Relaxed surfaces of Fe4CoSiB2 (I4/mcm)

Miller indices refer to the conventional cell with roughly a = 5.5 Å, c = 10.3 Å. A slab's termination, or an adsorbate's site, needn't be the most stable one. Unless it was free, the lattice is the bulk crystal's, which may come from another functional.

A (110) slab (12 B, 6 Co, 24 Fe and 6 Si atoms, net moment 63.7 μB), relaxed in r2SCAN with the first 23 atoms held:
48
Lattice="6.4125 0 0 -1.6566 6.1948 0 0 0 25.5015" pbc="T T F"
B 3.567 4.646 6.048
Fe 5.005 0.329 6.77
B 0.647 0.843 6.783
B 1.731 2.254 6.783
Fe 3.785 2.768 6.77
Fe 1.697 4.372 6.77
Fe -0.975 4.92 6.77
Fe 2.482 0.556 7.664
Fe -0.104 2.541 7.664
B 3.567 4.646 7.835
Si 4.395 1.549 8.69
Si 0.361 4.646 8.69
Co 0.085 0.11 8.754
Co 2.293 2.987 8.754
Fe 4.693 3.782 9.372
Fe 2.441 5.511 9.372
B 1.189 1.549 9.725
Fe 5.685 1.384 10.669
Fe 3.105 1.713 10.669
Fe 0.853 3.442 10.669
B 2.992 3.897 10.669
B 4.142 5.395 10.669
Fe -0.131 5.85 10.669
B 1.189 1.549 11.592
Fe 4.686 3.787 11.971
Fe 2.448 5.505 11.971
Si 4.395 1.549 12.624
Si 0.361 4.646 12.624
Co 2.385 3.107 12.659
Co 4.749 6.186 12.659
Fe 2.304 0.693 13.24
Fe 0.074 2.405 13.24
B 3.567 4.646 13.639
Fe 4.884 0.404 14.634
B 0.635 0.828 14.575
B 1.743 2.27 14.575
Fe 3.907 2.693 14.634
Fe 1.593 4.47 14.634
Fe -0.871 4.822 14.634
B 3.567 4.646 15.427
Fe 2.44 0.588 15.778
Fe -0.063 2.51 15.778
Co 0.054 0.071 16.461
Co 2.323 3.026 16.461
Si 4.395 1.549 16.897
Si 0.361 4.646 16.897
Fe 4.612 3.844 16.97
Fe 2.522 5.449 16.97

A (110) slab with O added as an adsorbate (12 B, 6 Co, 24 Fe, 1 O and 6 Si atoms, net moment 64.3 μB), relaxed in r2SCAN with the first 25 atoms held:
49
Lattice="6.4125 0 0 -1.6566 6.1948 0 0 0 25.5015" pbc="T T F"
Fe 4.611 3.844 6.039
Fe 2.523 5.448 6.039
Si 4.395 1.549 6.112
Si 0.361 4.646 6.112
Co 0.053 0.069 6.543
Co 2.325 3.028 6.543
Fe 2.439 0.589 7.216
Fe -0.061 2.509 7.216
B 3.567 4.646 7.584
Fe 4.888 0.402 8.376
B 0.634 0.825 8.422
B 1.744 2.272 8.422
Fe 3.902 2.695 8.376
Fe 1.595 4.466 8.376
Fe -0.874 4.826 8.376
B 3.567 4.646 9.372
Fe 2.315 0.684 9.725
Fe 0.063 2.413 9.725
Co 0 0 10.38
Si 4.395 1.549 10.38
Co 2.378 3.097 10.38
Si 0.361 4.646 10.38
Fe 4.693 3.782 11.036
Fe 2.441 5.511 11.036
B 1.189 1.549 11.389
Fe 5.675 1.391 12.322
Fe 3.111 1.715 12.343
Fe 0.844 3.451 12.322
Fe -0.132 5.844 12.343
B 2.994 3.904 12.353
B 4.135 5.392 12.353
B 1.183 1.553 13.292
Fe 4.669 3.8 13.622
Fe 2.451 5.503 13.63
Co 0.027 0.114 14.265
Si 4.411 1.557 14.308
Co 2.275 3.042 14.265
Si 0.357 4.629 14.308
Fe 2.395 0.623 15.145
B 3.593 4.626 15.209
Fe -0.058 2.506 15.296
B 0.666 0.818 16.224
B 1.76 2.243 16.224
Fe 3.815 2.766 16.191
Fe -0.964 4.893 16.191
Fe 4.952 0.348 16.277
Fe 1.665 4.419 16.277
B 3.691 4.551 17.206
O 2.743 5.279 17.791

A (110) slab (12 B, 6 Co, 24 Fe and 6 Si atoms, net moment 63.7 μB), relaxed in r2SCAN with the first 25 atoms held:
48
Lattice="6.4125 0 0 -1.6566 6.1948 0 0 0 25.5015" pbc="T T F"
Fe 4.611 3.844 6.039
Fe 2.523 5.448 6.039
Si 4.395 1.549 6.112
Si 0.361 4.646 6.112
Co 0.053 0.069 6.543
Co 2.325 3.028 6.543
Fe 2.439 0.589 7.216
Fe -0.061 2.509 7.216
B 3.567 4.646 7.584
Fe 4.888 0.402 8.376
B 0.634 0.825 8.422
B 1.744 2.272 8.422
Fe 3.902 2.695 8.376
Fe 1.595 4.466 8.376
Fe -0.874 4.826 8.376
B 3.567 4.646 9.372
Fe 2.315 0.684 9.725
Fe 0.063 2.413 9.725
Co 0 0 10.38
Si 4.395 1.549 10.38
Co 2.378 3.097 10.38
Si 0.361 4.646 10.38
Fe 4.693 3.782 11.036
Fe 2.441 5.511 11.036
B 1.189 1.549 11.389
Fe 5.67 1.389 12.335
Fe 3.119 1.71 12.336
Fe 0.844 3.456 12.335
Fe -0.125 5.838 12.336
B 2.996 3.904 12.355
B 4.136 5.389 12.355
B 1.189 1.549 13.271
Fe 4.668 3.801 13.639
Fe 2.462 5.494 13.638
Co 0.09 0.122 14.252
Si 4.395 1.551 14.321
Co 2.283 2.979 14.252
Si 0.359 4.646 14.321
B 3.565 4.648 15.184
Fe 2.483 0.555 15.348
Fe -0.11 2.546 15.353
Fe 5.004 0.329 16.241
B 0.646 0.845 16.223
B 1.729 2.255 16.223
Fe 3.782 2.772 16.24
Fe 1.696 4.373 16.241
Fe -0.98 4.923 16.24
B 3.564 4.648 16.969
